Relaxed crystal structures

CuZnCr4Se8 (F-43m), relaxed in r2SCAN:
{"group": "F-43m", "cell": {"a": 10.459}, "sites": [["Cu", "4a", 0, 0, 0], ["Zn", "4c", 0.25, 0.25, 0.25], ["Cr", "16e", 0.6265, 0.6265, 0.6265], ["Se", "16e", 0.3843, 0.3843, 0.3843], ["Se", "16e", 0.8677, 0.8677, 0.8677]]}

GaCr5Se8 (F-43m), relaxed in r2SCAN:
{"group": "F-43m", "cell": {"a": 10.612}, "sites": [["Ga", "4a", 0, 0, 0], ["Cr", "4c", 0.25, 0.25, 0.25], ["Cr", "16e", 0.6218, 0.6218, 0.6218], ["Se", "16e", 0.385, 0.385, 0.385], ["Se", "16e", 0.8664, 0.8664, 0.8664]]}
